Relaxed structures from a DFT study of the aqueous cleavage of the Si-Si bond of Si(OH)3-SiH3 (a cluster model of silicon) by NH2O⁻; 3 further explicit waters

They can include metastable forms and fragments. Learned potentials proposed many of the starting structures.

The reactants' complex (14 H, 1 N, 7 O and 2 Si atoms, charge -1, singlet), relaxed in B3LYP-D4 in a continuum of water:
24
pbc="F F F"
O -2.361 -0.305 0.575
Si -1.014 -0.073 -0.359
O 0.297 0.158 0.541
O -1.395 1.229 -1.322
Si -0.748 -1.939 -1.771
O -0.174 0.3 3.112
N -1.54 -0.108 3.185
O 2.107 -1.797 0.736
O 2.175 1.753 -0.397
O 0.792 2.165 -2.711
H -2.164 -0.273 1.563
H 0.044 0.269 2.126
H -0.661 1.568 -1.89
H -1.922 -2.152 -2.668
H -0.555 -3.209 -1.014
H 0.441 -1.784 -2.66
H -2.024 0.612 3.731
H -1.56 -0.958 3.757
H 2.682 -1.689 -0.035
H 1.425 -1.073 0.645
H 1.461 1.167 0.007
H 2.189 2.553 0.149
H 1.115 1.53 -3.369
H 1.393 2.056 -1.93

The products' complex (14 H, 1 N, 7 O and 2 Si atoms, charge -1, singlet), relaxed in B3LYP-D4 in a continuum of water:
24
pbc="F F F"
O 2.749 -0.708 0.151
Si 1.177 -0.325 0.475
O 0.997 1.274 0.089
O 0.755 -0.696 1.952
Si 1.169 1.398 -3.254
O 0.335 -1.231 -0.679
N -1.08 -0.971 -0.724
O -1.097 0.786 3.102
O -0.838 -2.794 2.283
O -1.793 1.496 0.484
H 3.084 -0.475 -0.728
H -0.171 0.86 -2.928
H -1.299 -0.923 -1.723
H 1.322 2.763 -2.698
H 1.305 1.472 -4.733
H 2.231 0.509 -2.726
H 0.077 1.604 0.188
H -1.524 -1.827 -0.378
H -1.702 0.166 3.536
H -1.704 1.311 1.448
H -0.374 0.208 2.701
H -0.234 -2.006 2.139
H -1.681 0.606 0.059
H -1.703 -2.499 1.964

An intermediate (14 H, 1 N, 7 O and 2 Si atoms, charge -1, singlet), relaxed in B3LYP-D4 in a continuum of water:
24
pbc="F F F"
O -0.944 -2.684 -1.548
Si -0.492 -1.36 -0.474
O -0.214 -0.365 -1.826
O 0.736 -2.289 0.228
Si -2.645 -1.357 0.506
O 0.107 0.025 0.582
N -0.515 1.296 0.445
O 1.217 3.194 1.439
O 2.686 0.83 0.766
O 2.248 0.944 -2.043
H -1.014 -3.54 -1.104
H -0.448 -0.797 -2.661
H 1.211 -1.841 0.944
H -2.881 -0.389 1.622
H -3.731 -1.101 -0.488
H -2.939 -2.708 1.076
H -0.675 1.453 -0.557
H -1.441 1.239 0.882
H 1.044 3.301 2.386
H 0.52 2.543 1.118
H 2.476 1.733 1.08
H 1.785 0.414 0.732
H 1.377 0.49 -2.002
H 2.531 0.97 -1.103

An intermediate (14 H, 1 N, 7 O and 2 Si atoms, charge -1, singlet), relaxed in B3LYP-D4 in a continuum of water:
24
pbc="F F F"
O -2.189 -1.54 0.076
Si -1.315 -0.206 -0.282
O -0.092 -0.595 -1.283
O -0.79 0.631 1.013
Si 0.829 -3.255 1.452
O -2.481 0.714 -1.03
N -2.036 2.005 -1.484
O 2.142 0.817 -0.835
O 1.706 -0.078 1.784
O 0.557 3.06 -1.028
H 1.675 1.687 -0.885
H -2.696 2.666 -1.064
H 0.117 0.435 1.367
H 1.306 -4.014 0.216
H 0.94 -4.418 2.435
H -0.673 -3.444 1.175
H -1.697 -2.284 0.478
H -2.239 2.01 -2.488
H 2.179 0.602 0.121
H 0.774 -0.109 -1.181
H 2.043 0.125 2.671
H 1.539 -1.078 1.773
H -0.342 2.668 -1.192
H 0.742 3.6 -1.811
